Relaxed point defects in B11BeSi2MgLi (Cmc21)

Each is one defect in a periodic cell, named by the atoms that it adds and removes. Nearby atoms may have rearranged, and its site needn't be the most stable one. Unless it was free, the lattice is the bulk crystal's, which may come from another functional.

Mg in place of one Si atom (B66Be6Li6Mg7Si11, charge +3, atomic moments summing to 0.5 μB), loosely relaxed in r2SCAN:
96
Lattice="6.1393 0 -8.5306 -3.0696 -5.6627 -8.5306 -3.0696 5.6627 -8.5306" pbc="T T T"
Mg 1.015 -0.397 -22.671
B 1.439 1.926 -21.562
Be -0.034 0.993 -20.776
Si -0.016 -1.121 -20.299
Li -2.802 0.741 -19.877
B 0.985 2.393 -19.872
B 0.973 -3.293 -18.483
Mg 0.114 0.747 -18.391
B 2.085 2.422 -18.429
B 0.006 -1.776 -18.348
Si -3.058 -1.012 -18.055
B -3.074 1.07 -17.513
B -1.415 -1.988 -17.308
B 1.466 -1.993 -17.334
B 1.636 3.759 -17.296
B 1.375 -3.665 -16.832
B -1.668 1.943 -16.747
B 1.63 2.027 -16.75
Be 3.174 4.625 -16.595
Be 0.036 -1.026 -16.548
Si -0.007 1.118 -15.951
B 0.018 -3.955 -15.749
Li 3.071 -0.844 -15.68
Li -2.416 -0.64 -15.706
B -3.121 1.681 -15.742
B 3.069 1.767 -15.73
B -0.94 -2.405 -15.616
B 1.032 -2.43 -15.641
B 2.107 3.333 -15.592
B 3.983 -2.456 -14.183
B -4.004 -2.419 -14.193
B -2.064 -2.393 -14.172
B 2.099 -2.441 -14.185
B -1.027 3.297 -14.179
B 0.963 3.318 -14.176
Mg 0.215 -0.762 -14.111
B -0.017 1.799 -14.051
B 3.027 -3.924 -13.932
Si -3.026 1.009 -13.788
Si 3.06 1.009 -13.814
Si -0.08 -4.656 -13.71
B 3.054 -1.139 -13.251
B -3.029 -1.138 -13.246
B -0.022 4.551 -13.245
B 1.435 1.985 -13.06
B -1.65 -3.682 -13.037
B 1.584 -3.715 -13.019
B -1.451 1.997 -13.042
B -4.492 -1.985 -12.511
B -1.628 -1.969 -12.496
B 1.619 -1.986 -12.492
B 4.492 -1.991 -12.491
B -1.455 3.717 -12.498
B 1.415 3.704 -12.504
Be -0.013 1.027 -12.298
Si -0.017 -1.099 -11.69
B -3.07 -1.72 -11.493
B 3.055 -1.735 -11.482
B -0.009 3.944 -11.481
B -4.056 -3.282 -11.387
B -2.096 -3.282 -11.372
Li 2.942 0.833 -11.423
Li -3.007 0.892 -11.387
B -0.995 2.399 -11.372
B 0.962 2.396 -11.371
B 2.08 -3.279 -11.333
B -1.007 -3.309 -9.955
B 0.978 -3.29 -9.892
Mg -0.03 0.822 -9.874
B -2.095 2.398 -9.909
B 2.059 2.391 -9.924
Mg -3.11 -4.791 -9.794
B -0.024 -1.789 -9.792
B -3.056 3.922 -9.793
Si -3.087 -0.966 -9.56
Si 3.045 -1.004 -9.501
B 3.05 1.093 -9.005
B -3.082 1.157 -8.952
B -1.505 -2 -8.805
B 1.387 -1.996 -8.755
B -1.584 3.692 -8.796
B -1.371 -3.658 -8.295
B 1.639 1.947 -8.236
B -1.636 1.99 -8.233
Be -0.092 -1.044 -8.016
Si -0.026 1.096 -7.417
Li 2.015 -0.463 -7.228
B -1.067 -2.447 -7.111
B 0.913 -2.417 -7.075
B -2.039 3.299 -7.076
Mg 4.588 -0.043 -6.717
Mg -0.296 -0.788 -5.563
B 0.01 1.759 -5.513
B -1.446 1.954 -4.53
Be -0.005 1.01 -3.756
Si 0.004 -1.08 -3.157

Mg in place of one Si atom (B66Be6Li6Mg7Si11, charge +1, atomic moments summing to 0.6 μB), loosely relaxed in r2SCAN:
96
Lattice="6.1393 0 -8.5306 -3.0696 -5.6627 -8.5306 -3.0696 5.6627 -8.5306" pbc="T T T"
Mg 0.962 -0.405 -22.669
B 1.426 1.916 -21.538
B 1.632 -1.985 -21.04
Be -0.031 1.012 -20.739
Si -0.031 -1.103 -20.28
Li -2.763 0.752 -19.879
B 0.977 2.404 -19.854
B 0.924 -3.277 -18.489
Mg 0.126 0.75 -18.38
B 2.078 2.431 -18.421
B -0.018 -1.77 -18.348
Si -3.073 -0.998 -18.058
B -3.055 1.092 -17.527
B -1.444 -1.971 -17.313
B 1.44 -1.995 -17.345
B 1.644 3.785 -17.299
B 1.357 -3.694 -16.861
B -1.653 1.95 -16.747
B 1.628 2.046 -16.744
Be 3.206 4.633 -16.607
Be 0.022 -1.028 -16.548
Si 0.003 1.119 -15.947
B -0.02 -3.93 -15.763
B -3.112 1.685 -15.756
B 1.017 -2.445 -15.655
Li 3.094 -0.918 -15.677
Li -2.434 -0.636 -15.708
B 3.06 1.774 -15.734
B -0.969 -2.394 -15.62
B 2.107 3.371 -15.591
Mg 1.743 -5.376 -15.365
B 2.106 -2.494 -14.185
B 3.981 -2.506 -14.184
B -4.015 -2.422 -14.195
B -2.08 -2.393 -14.172
B -1.023 3.293 -14.174
B 0.976 3.33 -14.175
Mg 0.256 -0.771 -14.116
B -0.011 1.801 -14.049
B 3.035 -4.019 -13.946
Si -3.037 1.003 -13.791
Si 3.053 0.996 -13.827
Si -0.069 -4.678 -13.711
B 3.054 -1.167 -13.26
B -3.044 -1.14 -13.242
B -0.025 4.548 -13.241
B 1.435 1.987 -13.058
B -1.651 -3.69 -13.044
B 1.599 -3.726 -12.991
B -1.452 1.988 -13.046
B -1.636 -1.974 -12.496
B 1.621 -2.005 -12.491
B 4.492 -2.005 -12.49
B -1.459 3.711 -12.495
B 1.408 3.71 -12.499
Be -0.012 1.024 -12.3
Si -0.014 -1.104 -11.7
B -3.079 -1.729 -11.491
B 3.054 -1.723 -11.481
B -0.02 3.943 -11.481
B -4.082 -3.284 -11.388
B -2.082 -3.285 -11.371
Li -3.072 0.885 -11.387
Li 2.958 0.855 -11.421
B -1 2.389 -11.375
B 0.95 2.399 -11.37
B 2.092 -3.264 -11.313
B -0.975 -3.299 -9.951
B 0.995 -3.273 -9.887
Mg -0.038 0.811 -9.867
B -2.1 2.384 -9.911
B 2.033 2.401 -9.925
B -0.015 -1.78 -9.786
B -3.052 3.911 -9.797
Mg -3.118 -4.712 -9.71
Si -3.09 -0.986 -9.548
Si 3.058 -0.972 -9.509
B 3.016 1.119 -9.014
B -3.09 1.152 -8.954
B -1.489 -2.016 -8.806
B 1.413 -1.977 -8.758
B -1.585 3.676 -8.803
B -1.404 -3.743 -8.305
B -1.644 1.976 -8.23
B 1.609 1.959 -8.236
Be -0.08 -1.058 -8.009
Si -0.035 1.076 -7.417
Li 2.125 -0.516 -7.191
B -1.066 -2.477 -7.125
B 0.924 -2.421 -7.081
B -2.048 3.292 -7.084
Mg -0.267 -0.836 -5.559
B -0.001 1.753 -5.511
B -1.454 1.95 -4.531
Be -0.012 1.012 -3.742
Si -0.001 -1.078 -3.152

Mg in place of one Si atom (B66Be6Li6Mg7Si11, charge -1, atomic moments summing to 0.6 μB), loosely relaxed in r2SCAN:
96
Lattice="6.1393 0 -8.5306 -3.0696 -5.6627 -8.5306 -3.0696 5.6627 -8.5306" pbc="T T T"
Mg 0.006 -0.785 -22.668
B 1.633 -1.956 -21.022
Be -0.005 1.028 -20.854
Si 0.004 -1.057 -20.22
B 0.973 2.41 -19.94
B 0.952 -3.168 -18.427
Mg -0.008 0.878 -18.385
B 2.061 2.368 -18.435
B -0.011 -1.668 -18.295
Si -3.095 -0.961 -18.077
B -3.085 1.095 -17.521
B -1.465 -1.901 -17.302
B 1.454 -1.888 -17.307
B 1.64 3.599 -17.253
B 1.425 -3.616 -16.761
B -1.65 1.901 -16.736
B 1.661 1.916 -16.747
Be 3.048 4.629 -16.567
Be -0.004 -0.98 -16.526
Si 3.069 -4.566 -16.031
Si 0.008 1.077 -15.926
B 0.001 -3.898 -15.76
Li -3.004 -0.882 -15.668
Li 3.158 -0.87 -15.676
B -3.091 1.662 -15.744
B 3.1 1.689 -15.738
B -0.985 -2.354 -15.617
B 0.989 -2.355 -15.635
B 2.116 3.234 -15.615
B -4.054 -2.385 -14.163
B 2.075 -2.405 -14.223
B 4.059 -2.429 -14.228
B -0.998 3.253 -14.156
B 1.002 3.263 -14.158
B 3.059 -3.92 -14.092
B -2.073 -2.383 -14.145
Mg 0.043 -0.809 -14.105
B 0.011 1.761 -14.025
Si -0.005 -4.683 -13.826
Si -3.069 0.955 -13.804
Si 3.091 0.958 -13.821
B 3.086 -1.153 -13.322
B 0.005 4.536 -13.251
B -3.059 -1.122 -13.224
B 1.614 -3.706 -13.089
B -4.69 1.937 -13.094
B -1.62 -3.706 -13.03
B -1.442 1.946 -13.034
B 1.466 1.956 -13.043
B 1.646 -1.977 -12.564
B 4.517 -2.001 -12.579
B -1.623 -1.968 -12.475
B -1.425 3.691 -12.489
B 1.447 3.702 -12.496
Be 0.022 1.015 -12.269
Si 0.039 -1.104 -11.671
B 3.093 -1.674 -11.642
B -3.058 -1.715 -11.477
B 0.006 3.953 -11.486
Li -0.108 -4.789 -11.41
B -4.056 -3.245 -11.357
B 2.115 -3.244 -11.409
Li -2.981 0.863 -11.402
Li 2.991 0.998 -11.417
B -0.969 2.383 -11.357
B 1.002 2.414 -11.356
B -2.076 -3.283 -11.333
B -0.987 -3.288 -9.909
B 1.017 -3.292 -9.892
Mg 5.493 0.611 -9.869
B -2.068 2.368 -9.896
B 2.088 2.473 -9.89
B 0.056 -1.788 -9.762
Mg 0.088 0.819 -9.837
B -3.1 3.856 -9.786
Mg 2.991 -0.907 -9.658
Si -3.041 -0.973 -9.538
B -3.038 1.096 -8.978
B 3.088 1.245 -8.981
B -1.422 -1.975 -8.793
B -1.629 3.697 -8.793
B 1.428 -2.091 -8.677
B -1.426 -3.718 -8.253
B -1.619 1.962 -8.227
B 1.646 2.018 -8.229
Be 0.038 -1.035 -8.006
Si 0.023 1.098 -7.417
Li 3.148 -0.907 -7.202
B 0.961 -2.455 -7.057
B -0.978 -2.422 -7.113
B -2.07 3.27 -7.098
Mg -0.01 -0.829 -5.581
B 0.004 1.769 -5.495
B -1.449 1.967 -4.513
Be -0.004 1.015 -3.724
Si -0.013 -1.132 -3.181

Mg in place of one B atom (B65Be6Li6Mg7Si12, charge +1), loosely relaxed in r2SCAN:
96
Lattice="6.1393 0 -8.5306 -3.0696 -5.6627 -8.5306 -3.0696 5.6627 -8.5306" pbc="T T T"
Mg -0.061 -0.756 -22.657
Be 0.01 1.014 -20.815
Si -0.003 -1.11 -20.197
Li -2.723 0.797 -19.945
B 0.985 2.384 -19.879
Mg 0.021 0.777 -18.362
B 2.06 2.378 -18.401
B -0.074 -1.795 -18.303
Si -3.093 -0.993 -18.059
B -3.07 1.137 -17.502
B 1.42 -2.041 -17.411
B -1.494 -1.971 -17.297
B 1.59 3.689 -17.292
B 1.386 -3.758 -16.817
B -1.635 1.962 -16.747
B 1.617 1.963 -16.724
Be 0.003 -1.043 -16.569
Be 3.023 4.648 -16.529
Si 3.012 -4.556 -15.993
Si -0.016 1.072 -15.93
B -0.014 -3.977 -15.753
B 1.009 -2.44 -15.682
Li -2.774 -0.752 -15.679
Li 3.005 -0.842 -15.67
B -3.083 1.738 -15.75
B 3.056 1.745 -15.693
B -0.986 -2.414 -15.646
B 2.058 3.282 -15.605
B 2.095 -2.395 -14.182
B 4.052 -2.379 -14.167
B -4.038 -2.322 -14.186
B -2.068 -2.348 -14.17
B -1 3.288 -14.17
B 3.082 -3.891 -14.057
Mg 0.096 -0.857 -14.147
B 0.958 3.285 -14.149
B -0.021 1.775 -14.033
Si 0.012 -4.672 -13.807
Si -3.073 1.021 -13.825
Si 3.084 1.015 -13.712
B -3.015 -1.031 -13.296
B 3.087 -1.112 -13.22
B -0.012 4.56 -13.222
B 1.628 -3.693 -13.051
B -1.562 -3.641 -13.065
B -1.483 1.99 -13.057
B -4.688 1.97 -13.044
B 1.412 1.978 -13.009
B -1.556 -1.882 -12.568
B 1.655 -1.961 -12.484
B 4.496 -1.965 -12.483
B -4.439 -1.858 -12.503
B -1.46 3.717 -12.501
B 1.413 3.693 -12.476
Be -0.07 1.039 -12.284
B -3.548 -3.075 -11.684
Si 0.026 -1.075 -11.678
B 3.082 -1.732 -11.457
B -2.949 -1.524 -11.534
Li 2.043 0.339 -11.527
B -0.033 3.962 -11.479
B 2.103 -3.277 -11.357
B -1.897 -3.204 -11.379
Li -3.117 0.939 -11.406
B -1.034 2.413 -11.369
B 0.884 2.395 -11.327
Mg 3.969 1.953 -10.563
B 1.001 -3.268 -9.889
B -0.913 -3.219 -9.91
B 1.913 2.345 -9.857
B -2.12 2.397 -9.874
Mg -2.383 -5.114 -9.792
B 0.033 -1.734 -9.763
Mg -0.186 0.854 -9.802
B -3.108 3.879 -9.752
Si -3.082 -0.979 -9.541
Si 3.058 -0.984 -9.5
B 2.956 1.042 -8.886
B -3.086 1.118 -8.938
B 1.463 -1.972 -8.77
B -1.444 -1.931 -8.791
B -1.654 3.72 -8.763
B -1.443 -3.661 -8.227
B 1.57 1.929 -8.194
B -1.661 1.976 -8.184
Be 0.011 -1.008 -8.003
Si -0.039 1.086 -7.369
B -0.995 -2.373 -7.109
B 0.995 -2.387 -7.101
Li 3.015 -0.821 -7.14
B -2.093 3.299 -7.078
Mg -0.015 -0.857 -5.58
B 0.012 1.805 -5.481
B -1.408 2.032 -4.486
Be 0.093 1 -3.71
Si -0.02 -1.107 -3.137

Mg in place of one B atom (B65Be6Li6Mg7Si12, charge +3), loosely relaxed in r2SCAN:
96
Lattice="6.1393 0 -8.5306 -3.0696 -5.6627 -8.5306 -3.0696 5.6627 -8.5306" pbc="T T T"
Mg -0.103 -0.75 -22.66
Be 0.019 1.012 -20.79
Si 0.013 -1.177 -20.168
Li -2.696 0.812 -19.942
B 1.002 2.391 -19.885
Mg 0.106 0.806 -18.356
B 2.086 2.392 -18.412
B -0.062 -1.899 -18.286
Si -3.037 -0.976 -18.08
B -3.047 1.149 -17.508
B -1.49 -2.046 -17.269
B 1.453 -1.942 -17.311
B 1.61 3.701 -17.297
B 1.357 -3.626 -16.839
B -1.631 1.982 -16.753
B 1.631 1.981 -16.731
Be -0.029 -1.025 -16.54
Be 3.038 4.672 -16.545
Si 3.018 -4.533 -16.039
Si -0.024 1.099 -15.942
B -0.002 -3.949 -15.758
B -3.075 1.733 -15.754
Li -2.898 -0.774 -15.669
B 3.061 1.753 -15.696
B -0.994 -2.408 -15.611
B 0.979 -2.39 -15.632
Li 3.164 -0.824 -15.65
B 2.072 3.29 -15.606
B 2.077 -2.394 -14.172
B 4.057 -2.386 -14.168
B -4.039 -2.321 -14.179
B -2.089 -2.349 -14.162
B -0.995 3.293 -14.168
B 3.066 -3.893 -14.067
Mg 0.07 -0.808 -14.127
B 0.971 3.28 -14.149
B -0.023 1.778 -14.034
Si 0.017 -4.677 -13.801
Si -3.067 1.019 -13.831
Si 3.083 1.014 -13.718
B -3.022 -1.028 -13.283
B 3.092 -1.118 -13.226
B 0.001 4.56 -13.222
B -1.572 -3.651 -13.07
B -4.683 1.962 -13.055
B -1.485 2.001 -13.059
B 1.627 -3.694 -13.039
B 1.41 1.963 -13.006
B -1.569 -1.892 -12.566
B 1.651 -1.958 -12.478
B 4.504 -1.968 -12.493
B -4.433 -1.863 -12.503
B -1.452 3.727 -12.499
B 1.418 3.675 -12.473
Be -0.093 1.035 -12.285
Si 0 -1.089 -11.678
B -3.582 -3.07 -11.632
Li 1.942 0.237 -11.635
B 3.092 -1.728 -11.473
B -2.949 -1.53 -11.522
B -0.023 3.959 -11.483
B 2.111 -3.267 -11.35
B -1.907 -3.204 -11.376
Li -3.087 0.953 -11.424
B -1.029 2.418 -11.367
B 0.877 2.378 -11.324
Mg 3.886 1.639 -10.747
B -0.905 -3.209 -9.918
B 1.012 -3.248 -9.889
B -2.11 2.403 -9.88
Mg -2.343 -5.106 -9.831
B 0.034 -1.717 -9.764
Mg -0.243 0.817 -9.807
B 1.889 2.298 -9.835
B -3.08 3.898 -9.762
Si 3.085 -0.971 -9.521
Si -3.076 -0.948 -9.537
B -3.078 1.132 -8.945
B 2.872 1.059 -8.889
B 1.458 -1.957 -8.765
B -1.44 -1.931 -8.787
B -1.626 3.711 -8.757
B -1.433 -3.651 -8.242
B -1.657 1.992 -8.188
B 1.544 1.935 -8.144
Be 0.007 -0.998 -7.997
Si -0.056 1.084 -7.356
B -0.987 -2.377 -7.105
B 0.996 -2.381 -7.095
Li 3.002 -0.851 -7.133
B -2.087 3.312 -7.068
Mg 0.003 -0.856 -5.574
B 0 1.798 -5.475
B -1.409 2.039 -4.482
Be 0.079 1.01 -3.703
Si -0.019 -1.103 -3.135

Mg in place of one B atom (B65Be6Li6Mg7Si12, charge -1), loosely relaxed in r2SCAN:
96
Lattice="6.1393 0 -8.5306 -3.0696 -5.6627 -8.5306 -3.0696 5.6627 -8.5306" pbc="T T T"
Mg -0.004 -0.8 -22.666
B 1.625 -1.938 -21.028
Be -0.007 0.981 -20.853
Si -0.014 -1.09 -20.232
B 1.047 2.293 -19.94
B 1.002 -3.175 -18.419
Mg -0.032 0.778 -18.394
B 2.127 2.311 -18.447
B -0.012 -1.714 -18.307
Si -3.112 -0.941 -18.088
B -3.129 1.101 -17.518
B -1.484 -1.859 -17.312
B 1.46 -1.875 -17.304
B 1.645 3.592 -17.328
B -1.669 1.911 -16.767
B 1.669 1.901 -16.763
B 1.454 -3.547 -16.709
Be 3.045 4.637 -16.572
Be -0.008 -0.957 -16.531
Si 3.035 -4.552 -15.964
Si -0.001 1.094 -15.953
B -3.092 1.685 -15.759
B -0.018 -3.734 -15.652
Li -2.985 -0.877 -15.685
Li 3.048 -0.888 -15.665
B 3.09 1.691 -15.74
B -1.04 -2.277 -15.595
B 1.028 -2.291 -15.6
B 2.098 3.238 -15.643
B -4.066 -2.373 -14.163
B 2.097 -2.374 -14.16
B 4.054 -2.407 -14.175
B -1.018 3.252 -14.174
B 0.993 3.257 -14.166
B 3.064 -3.913 -14.058
B -2.105 -2.347 -14.136
Mg 0.001 -0.785 -14.103
B -0.003 1.762 -14.04
Si -0.024 -4.649 -13.83
Si -3.07 0.961 -13.822
Si 3.077 0.974 -13.788
B -0.023 4.555 -13.281
B 3.089 -1.152 -13.214
B -3.075 -1.101 -13.228
B 1.609 -3.734 -13.074
B -4.683 1.908 -13.078
B -1.458 1.957 -13.051
B -1.631 -3.68 -13.026
B 1.447 1.971 -13.043
B 1.636 -2.003 -12.497
B 4.518 -2.022 -12.505
B -1.636 -1.945 -12.477
B -1.456 3.707 -12.515
B 1.42 3.718 -12.515
Be 0.007 1.032 -12.274
Si 0.025 -1.086 -11.668
B 3.082 -1.876 -11.531
B -3.069 -1.678 -11.481
B -0.027 3.986 -11.515
Li -0.13 -4.782 -11.431
B 2.037 -3.359 -11.412
B -4.055 -3.206 -11.353
Li -2.984 0.847 -11.417
Li 3.101 0.936 -11.419
B -0.981 2.404 -11.375
B 0.962 2.455 -11.361
B -2.101 -3.256 -11.348
Mg -3.28 -4.82 -9.852
B -1.019 -3.276 -9.903
B 0.939 -3.337 -9.918
B -2.061 2.373 -9.898
B 2.02 2.503 -9.898
B 0 -1.787 -9.779
Mg 0.082 0.873 -9.837
B -3.069 3.859 -9.787
Si 3.082 -1.379 -9.665
Si -3.045 -0.952 -9.535
B -3.015 1.088 -8.969
Mg 3.017 0.771 -8.894
B 1.429 -2.052 -8.793
B -1.451 -1.961 -8.785
B -1.624 3.7 -8.787
B -1.459 -3.704 -8.236
B -1.618 1.959 -8.22
B 1.573 2.143 -8.173
Be 0.02 -1.021 -8.03
Si 0.021 1.119 -7.396
Li 3.12 -1.166 -7.186
B -0.988 -2.394 -7.111
B 0.972 -2.429 -7.111
B -2.079 3.276 -7.104
Mg 0.011 -0.816 -5.592
B -0.008 1.784 -5.486
B -1.458 1.988 -4.503
Be -0.018 1.04 -3.735
Si -0.024 -1.095 -3.148

Mg in place of one B atom (B65Be6Li6Mg7Si12, charge +2, atomic moments summing to 0.6 μB), loosely relaxed in r2SCAN:
96
Lattice="6.1393 0 -8.5306 -3.0696 -5.6627 -8.5306 -3.0696 5.6627 -8.5306" pbc="T T T"
Mg -0.084 -0.755 -22.66
Be 0.013 1.015 -20.802
Si 0.002 -1.141 -20.187
Li -2.693 0.797 -19.943
B 0.994 2.389 -19.881
Mg 0.072 0.794 -18.361
B 2.072 2.386 -18.406
B -0.087 -1.841 -18.303
Si -3.068 -0.985 -18.068
B -3.06 1.143 -17.508
B 1.438 -2.018 -17.379
B -1.499 -2.008 -17.28
B 1.601 3.698 -17.294
B 1.372 -3.706 -16.816
B -1.634 1.97 -16.752
B 1.622 1.975 -16.727
Be -0.005 -1.04 -16.563
Be 3.034 4.659 -16.536
Si 3.019 -4.549 -16.011
Si -0.02 1.084 -15.941
B -3.079 1.733 -15.754
B -0.013 -3.964 -15.75
B 0.993 -2.421 -15.659
Li -2.87 -0.775 -15.674
Li 3.132 -0.831 -15.657
B 3.056 1.749 -15.693
B -0.991 -2.41 -15.629
B 2.064 3.288 -15.605
B 2.09 -2.394 -14.18
B 4.057 -2.383 -14.165
B -4.039 -2.321 -14.18
B -2.077 -2.346 -14.165
B -1 3.29 -14.171
B 0.961 3.283 -14.151
B 3.077 -3.893 -14.059
Mg 0.087 -0.834 -14.14
B -0.024 1.776 -14.035
Si 0.012 -4.675 -13.802
Si -3.071 1.02 -13.83
Si 3.084 1.017 -13.714
B -3.017 -1.027 -13.29
B 3.092 -1.115 -13.224
B -0.009 4.56 -13.223
B -1.568 -3.645 -13.067
B -1.486 1.995 -13.059
B 1.628 -3.692 -13.046
B -4.684 1.966 -13.048
B 1.409 1.972 -13.01
B -1.559 -1.885 -12.568
B 1.654 -1.957 -12.483
B 4.503 -1.965 -12.487
B -4.435 -1.856 -12.503
B -1.459 3.722 -12.5
B 1.411 3.684 -12.477
Be -0.082 1.038 -12.287
Si 0.015 -1.078 -11.675
B -3.568 -3.065 -11.646
Li 1.996 0.286 -11.589
B 3.088 -1.729 -11.466
B -2.944 -1.523 -11.531
B -0.031 3.96 -11.482
B 2.107 -3.269 -11.354
B -1.903 -3.2 -11.38
Li -3.089 0.947 -11.416
B -1.034 2.415 -11.369
B 0.878 2.386 -11.329
Mg 3.929 1.814 -10.634
B 1.005 -3.257 -9.891
B -0.911 -3.213 -9.915
B -2.116 2.397 -9.876
Mg -2.36 -5.11 -9.817
B 0.031 -1.724 -9.764
Mg -0.202 0.84 -9.804
B 1.894 2.324 -9.845
B -3.093 3.888 -9.756
Si -3.079 -0.965 -9.542
Si 3.073 -0.979 -9.508
B -3.088 1.123 -8.939
B 2.907 1.051 -8.879
B 1.458 -1.965 -8.768
B -1.444 -1.933 -8.789
B -1.64 3.712 -8.76
B -1.439 -3.657 -8.235
B 1.551 1.935 -8.169
B -1.662 1.979 -8.186
Be 0.007 -1.003 -7.999
Si -0.051 1.085 -7.362
B -0.991 -2.377 -7.106
B 0.995 -2.386 -7.1
Li 3.012 -0.837 -7.136
B -2.09 3.303 -7.073
Mg 0.001 -0.855 -5.577
B 0.005 1.803 -5.476
B -1.409 2.039 -4.479
Be 0.083 1.012 -3.704
Si -0.019 -1.1 -3.129

Be in place of one Li atom (B66Be7Li5Mg6Si12, charge -1), loosely relaxed in r2SCAN:
96
Lattice="6.1393 0 -8.5306 -3.0696 -5.6627 -8.5306 -3.0696 5.6627 -8.5306" pbc="T T T"
Mg 0.011 -0.777 -22.66
B 1.619 -1.99 -20.986
Be -0.002 1.02 -20.827
Si -0.006 -1.086 -20.219
B 0.973 2.387 -19.887
B 0.936 -3.24 -18.447
Mg -0.046 0.823 -18.388
B 2.066 2.394 -18.431
B -0.017 -1.737 -18.306
Si -3.099 -0.955 -18.066
B -3.092 1.137 -17.501
B -1.47 -1.93 -17.318
B 1.433 -1.941 -17.316
B 1.619 3.722 -17.324
B 1.404 -3.664 -16.755
B -1.651 1.968 -16.757
B 1.624 1.975 -16.754
Be 3.087 4.647 -16.552
Be -0.009 -0.997 -16.544
Si 3.074 -4.557 -16.016
Si -0.013 1.101 -15.943
B -0.03 -3.924 -15.754
Li -2.977 -0.856 -15.664
Li 3.156 -0.835 -15.664
B -3.089 1.732 -15.749
B 3.062 1.727 -15.732
B -1.003 -2.353 -15.63
B 0.974 -2.369 -15.628
B 2.073 3.293 -15.631
B -4.075 -2.4 -14.159
B 2.064 -2.378 -14.177
B 4.038 -2.406 -14.181
B -2.082 -2.337 -14.153
B -1.007 3.276 -14.173
B 0.964 3.302 -14.161
B 3.05 -3.906 -14.068
Mg -0.06 -0.797 -14.11
B -0.007 1.788 -14.037
Si -0.018 -4.664 -13.814
Si -3.087 0.987 -13.805
Si 3.001 1.022 -13.744
B -3.089 -1.109 -13.216
B 3.041 -1.132 -13.231
B -0.026 4.566 -13.243
B -1.621 -3.668 -13.064
B 1.606 -3.711 -13.057
B -4.696 1.978 -13.06
B -1.459 1.958 -13.045
B 1.424 2.01 -13.036
B -1.646 -1.953 -12.472
B 1.615 -1.98 -12.482
B 4.483 -1.975 -12.511
B -1.457 3.689 -12.508
B 1.41 3.728 -12.488
Be 4.402 0.051 -12.264
Be -0.002 1.032 -12.281
Si 0 -1.086 -11.684
B -3.075 -1.676 -11.482
B 3.042 -1.722 -11.468
B -0.037 3.968 -11.483
Li -0.119 -4.761 -11.39
B 2.038 -3.309 -11.384
Li -2.954 0.858 -11.395
B -0.995 2.393 -11.359
B 0.964 2.431 -11.359
B -4.052 -3.275 -11.33
B -2.104 -3.262 -11.312
B -1.005 -3.251 -9.902
B 0.969 -3.266 -9.899
Mg 5.423 0.553 -9.889
Mg 0.238 0.776 -9.866
B -2.083 2.376 -9.885
B 2.068 2.426 -9.921
B 0.004 -1.751 -9.77
B -3.049 3.874 -9.764
Si 3.041 -0.948 -9.596
Si -3.081 -0.969 -9.534
B -3.082 1.121 -8.964
B 3.035 1.153 -8.995
B -1.455 -1.945 -8.784
B 1.459 -1.949 -8.77
B -1.613 3.684 -8.766
B -1.446 -3.678 -8.239
B -1.642 1.959 -8.213
B 1.617 2.004 -8.228
Be -0.005 -1.008 -8.014
Si -0.007 1.1 -7.415
Li 3.072 -0.869 -7.177
B -0.99 -2.376 -7.103
B 0.982 -2.389 -7.099
B -2.091 3.269 -7.085
Mg 0.09 -0.794 -5.591
B 0.026 1.791 -5.516
B -1.433 1.944 -4.488
Be 0.06 1.038 -3.737
Si -0.001 -1.099 -3.122
